Relaxed structures: Fd-3m La2Hf2O7(110) on P42/mnm TiO2(100)

1 cell of La2Hf2O7(110) on 6 of TiO2(100), with [1-10] along [01-2]; the film is strained by +4.7% and −4.6% in the plane and +0.2% along its normal. The learned potential PET-MAD placed the film on the substrate, for up to three pairs of terminations. DFT then relaxed up to 6 Å on each side of the interface, with the rest of the substrate held and the rest of the film rigid, and the same atoms of each slab alone.

The strained slab of Fd-3m La2Hf2O7(110) alone (20 Hf, 20 La and 70 O atoms), relaxed in r2SCAN+rVV10:
110
Lattice="5.9148 4.5875 0 -5.9148 9.175 0 0 0 33.6" pbc="T T F"
O -2.225 5.523 7.128
O 0.475 7.569 7.076
La 1.197 10.007 7.321
Hf -1.512 7.443 7.466
O -3.528 7.886 7.611
O -1.177 9.54 7.808
O 0.057 11.776 8.784
La -1.603 4.208 9.03
La 1.402 6.503 9.147
O -3.615 10.52 9.134
O 0.622 4.342 9.189
O 3.774 6.347 9.191
Hf -4.482 8.637 9.22
O 1.925 8.958 9.174
O -1.131 6.845 9.265
Hf -1.649 10.804 9.323
O 0.373 0.47 10.695
O 3.823 3.22 10.66
O -3.622 7.663 10.683
O -1.128 9.643 10.829
La 1.33 2.978 10.875
Hf 4.287 5.389 10.934
Hf -1.609 7.479 11.192
La 1.405 9.702 11.266
O 2.33 5.495 11.429
O 0.388 7.377 11.442
O -1.109 2.732 11.525
O -2.043 5.49 11.487
O 2.026 1.869 12.945
Hf -1.562 4.098 13.02
O 0.392 4.572 13.036
O 4.743 4.579 12.969
Hf 1.37 6.383 13.007
O -2.121 8.224 12.993
O 2.325 8.303 13.013
La -4.566 8.787 13.009
O 0.67 11.086 13.006
La -1.616 11.273 12.973
O -1.159 2.767 14.553
O -2.05 5.505 14.554
O 2.317 5.487 14.578
O 0.389 7.374 14.575
La 1.354 2.991 14.904
Hf 4.309 5.285 14.905
Hf -1.604 7.576 14.903
La 1.354 9.871 14.904
O 0.386 0.489 15.236
O -3.596 7.781 15.232
O 3.864 3.211 15.255
O -1.158 9.65 15.253
La -1.605 4.14 16.806
O 0.67 4.161 16.807
O 3.86 6.016 16.806
La 1.354 6.432 16.807
O -1.156 6.848 16.807
Hf -4.559 8.725 16.806
O 2.035 8.7 16.807
O -3.601 10.61 16.804
Hf -1.603 11.016 16.805
O 0.394 11.427 16.81
O 0.389 0.492 18.379
O 3.865 3.212 18.358
O -3.598 7.781 18.382
O -1.159 9.648 18.357
La 1.354 2.99 18.708
Hf 4.311 5.282 18.708
Hf -1.605 7.579 18.709
La 1.354 9.873 18.709
O 2.319 5.487 19.037
O 0.386 7.371 19.04
O -1.158 2.769 19.057
O -2.051 5.504 19.059
O 2.035 1.819 20.611
Hf -1.603 4.135 20.609
O 0.394 4.546 20.614
O 4.759 4.555 20.611
Hf 1.356 6.431 20.61
O -2.054 8.31 20.61
O 2.314 8.316 20.609
La -4.561 8.725 20.611
La -1.605 11.021 20.61
O 0.67 11.042 20.612
O -1.146 2.74 22.083
O -2.068 5.548 22.065
O 2.324 5.517 22.172
O 0.394 7.412 22.175
Hf -1.602 7.502 22.442
La 1.433 9.709 22.389
Hf 4.297 5.353 22.613
La 1.322 3.002 22.653
O -1.133 9.65 22.792
O 0.38 0.47 22.896
O 3.808 3.207 22.931
O -3.616 7.689 22.904
O -1.126 6.803 24.328
Hf -1.662 10.827 24.294
O 0.629 4.314 24.385
O 3.781 6.297 24.41
La 1.426 6.46 24.434
Hf -4.476 8.649 24.391
O 1.969 8.951 24.448
O -3.629 10.53 24.494
La -1.564 4.09 24.683
O 0.055 11.79 24.822
O -1.157 9.527 25.781
O -3.498 7.872 25.974
Hf -1.501 7.411 26.129
La 1.182 9.952 26.284
O -2.172 5.493 26.514
O 0.5 7.567 26.514
